Relaxed crystal structures

Au3InSb2 (I4/mmm), relaxed in r2SCAN:
{"group": "I4/mmm", "cell": {"a": 3.979, "c": 17.599}, "sites": [["Au", "2a", 0, 0, 0], ["Au", "4e", 0, 0, 0.3291], ["In", "2b", 0, 0, 0.5], ["Sb", "4e", 0, 0, 0.1555]]}

Th8Au9In7 (F-43m), relaxed in r2SCAN:
{"group": "F-43m", "cell": {"a": 13.755}, "sites": [["Au", "4a", 0, 0, 0], ["In", "4b", 0.5, 0.5, 0.5], ["In", "24g", -0.0014, 0.25, 0.25], ["Th", "24f", 0.2451, 0, 0], ["Th", "4c", 0.25, 0.25, 0.25], ["Th", "4d", 0.75, 0.75, 0.75], ["Au", "16e", 0.128, 0.128, 0.128], ["Au", "16e", 0.6243, 0.6243, 0.6243]]}

Th16Au17In15 (I-43m), relaxed in r2SCAN:
{"group": "I-43m", "cell": {"a": 13.77}, "sites": [["Au", "2a", 0, 0, 0], ["In", "6b", 0, 0.5, 0.5], ["In", "24g", 0.2511, 0.2511, 0.0019], ["Th", "12e", 0.2423, 0, 0], ["Th", "12d", 0.25, 0.5, 0], ["Th", "8c", 0.253, 0.253, 0.253], ["Au", "8c", 0.1301, 0.1301, 0.1301], ["Au", "24g", 0.3769, 0.3769, 0.1265]]}

PaAuIn (F-43m), relaxed in r2SCAN:
{"group": "F-43m", "cell": {"a": 6.799}, "sites": [["Pa", "4a", 0, 0, 0], ["In", "4b", 0.5, 0.5, 0.5], ["Au", "4c", 0.25, 0.25, 0.25]]}

Th16Au15In16 (I-43m), relaxed in r2SCAN:
{"group": "I-43m", "cell": {"a": 13.736}, "sites": [["Au", "6b", 0, 0.5, 0.5], ["Au", "24g", 0.2484, 0.2484, -0.0008], ["In", "8c", 0.1256, 0.1256, 0.1256], ["In", "24g", 0.3748, 0.3748, 0.1277], ["Th", "8c", 0.3843, 0.3843, 0.3843], ["Th", "24g", 0.1255, 0.1255, 0.376]]}

HfAuIn (F-43m), relaxed in LDA:
{"group": "F-43m", "cell": {"a": 6.333}, "sites": [["Hf", "4a", 0, 0, 0], ["In", "4b", 0.5, 0.5, 0.5], ["Au", "4c", 0.25, 0.25, 0.25]]}

ZrAuIn (F-43m), relaxed in LDA:
{"group": "F-43m", "cell": {"a": 6.366}, "sites": [["Zr", "4a", 0, 0, 0], ["In", "4b", 0.5, 0.5, 0.5], ["Au", "4c", 0.25, 0.25, 0.25]]}

Zr16Au17In15 (I-43m), relaxed in r2SCAN:
{"group": "I-43m", "cell": {"a": 12.927}, "sites": [["Au", "2a", 0, 0, 0], ["In", "6b", 0, 0.5, 0.5], ["In", "24g", 0.2509, 0.2509, 0.0007], ["Zr", "12e", 0.2435, 0, 0], ["Zr", "12d", 0.25, 0.5, 0], ["Zr", "8c", 0.2516, 0.2516, 0.2516], ["Au", "8c", 0.128, 0.128, 0.128], ["Au", "24g", 0.376, 0.376, 0.1261]]}

Zr16Au17In15 (Fmm2), relaxed in r2SCAN:
{"group": "Fmm2", "cell": {"a": 18.404, "b": 18.353, "c": 12.898}, "sites": [["Zr", "4a", 0, 0, 0], ["Au", "4a", 0, 0, 0.2213], ["Zr", "4a", 0, 0, 0.7244], ["Zr", "16e", 0.1297, 0.1287, -0.0274], ["Zr", "8b", 0.25, 0.25, 0.2236], ["Zr", "16e", 0.1242, 0.1254, 0.4743], ["Zr", "8d", 0.2519, 0, 0.2237], ["Zr", "8c", 0, 0.2483, 0.7262], ["In", "4a", 0, 0, 0.4658], ["In", "8b", 0.25, 0.25, -0.0257], ["In", "8d", 0.2542, 0, -0.0294], ["In", "8c", 0, 0.2469, -0.023], ["In", "16e", 0.121, 0.1217, 0.2229], ["In", "16e", 0.1237, 0.1244, 0.726], ["Au", "8d", 0.1312, 0, 0.0905], ["Au", "8c", 0, 0.1173, 0.8599], ["Au", "8d", 0.3765, 0, 0.0992], ["Au", "8c", 0, 0.3694, 0.8539], ["Au", "16e", 0.2479, 0.1254, 0.3465], ["Au", "16e", 0.125, 0.2494, 0.6011]]}
